Computed properties of CdTiSeO6 (P312)

CdTiSeO6 was derived from CdTiTeO6 (P312; itself a constructed crystal) by replacing Te by Se.

We optimised the atoms and lattice with plane-wave HSE06 in our DFT code, keeping the symmetry. For comparison we relaxed it with r2SCAN (our DFT code), the machine-learned potential PET-OMAD-S+D3(BJ) and r2SCAN+rVV10 (our DFT code).

Computing times, on virtual CPUs of a shared AMD EPYC server
Method | k-points | One run
HSE06 (our DFT code) | 6×6×5 | 81 s on 2 CPUs
r2SCAN (our DFT code) | 6×6×5 | 32 s on 1 CPU
r2SCAN+rVV10 (our DFT code) | 6×6×5 | 14 s on 1 CPU
mTASK (VASP) | 6×6×5 | not given
B3LYP (our DFT code) | 3×3×3 | 39 s on 1 CPU
G0W0@r2SCAN (VASP) | 4×4×4 | not given
evGW0@PBEsol (VASP) | 4×4×3 | not given
PET-OMAD-S+D3(BJ) | n/a | under 1 s on 1 CPU
One run is the wall time to compute the 9-atom cell from scratch, at fixed geometry with those k-points, plus any analysis of its bands, orbitals and charges, which differs between methods. Semilocal runs correct the energies, forces and stresses of B3LYP (our DFT code) for a coarse k-mesh, and a single run's time leaves them out.

The crystal is trigonal, P312 (No. 149), with a = 4.979 Å, c = 4.833 Å. Its sites are O 6l (0.3863, 0.0239, 0.291); Ti 1d (1/3, 2/3, 1/2); Cd 1a (0, 0, 0); Se 1f (2/3, 1/3, 1/2). Ti has 6 O at 1.94 Å; Cd has 6 O at 2.34 Å; Se has 6 O at 1.79 Å.

Property | Method and value
Band gap (eV) | HSE06 gives 3.30, r2SCAN gives 1.95, r2SCAN+rVV10 gives 1.93
Formation energy (eV/atom) | HSE06 gives −1.560, r2SCAN gives −1.675, r2SCAN+rVV10 gives −1.734
Volume per atom (Å³) | HSE06 gives 11.53, r2SCAN gives 11.54, PET-OMAD-S+D3(BJ) gives 11.28, r2SCAN+rVV10 gives 11.40
Bulk modulus (GPa) | PET-OMAD-S+D3(BJ) gives 134
Harmonic-mean electron mass (m_e) | r2SCAN gives 0.461, r2SCAN+rVV10 gives 0.456
Shear modulus (GPa) | PET-OMAD-S+D3(BJ) gives 52
Debye temperature from elasticity (K) | PET-OMAD-S+D3(BJ) gives 458
Highest TO phonon at Γ (cm⁻¹) | HSE06 gives 725, r2SCAN gives 701, PET-OMAD-S+D3(BJ) gives 684

In HSE06 the gap is indirect. The self-consistent evGW0@PBEsol in the program VASP gives a band gap of 3.63 eV.

At 0 K, HSE06 finds no imaginary vibration at the zone centre.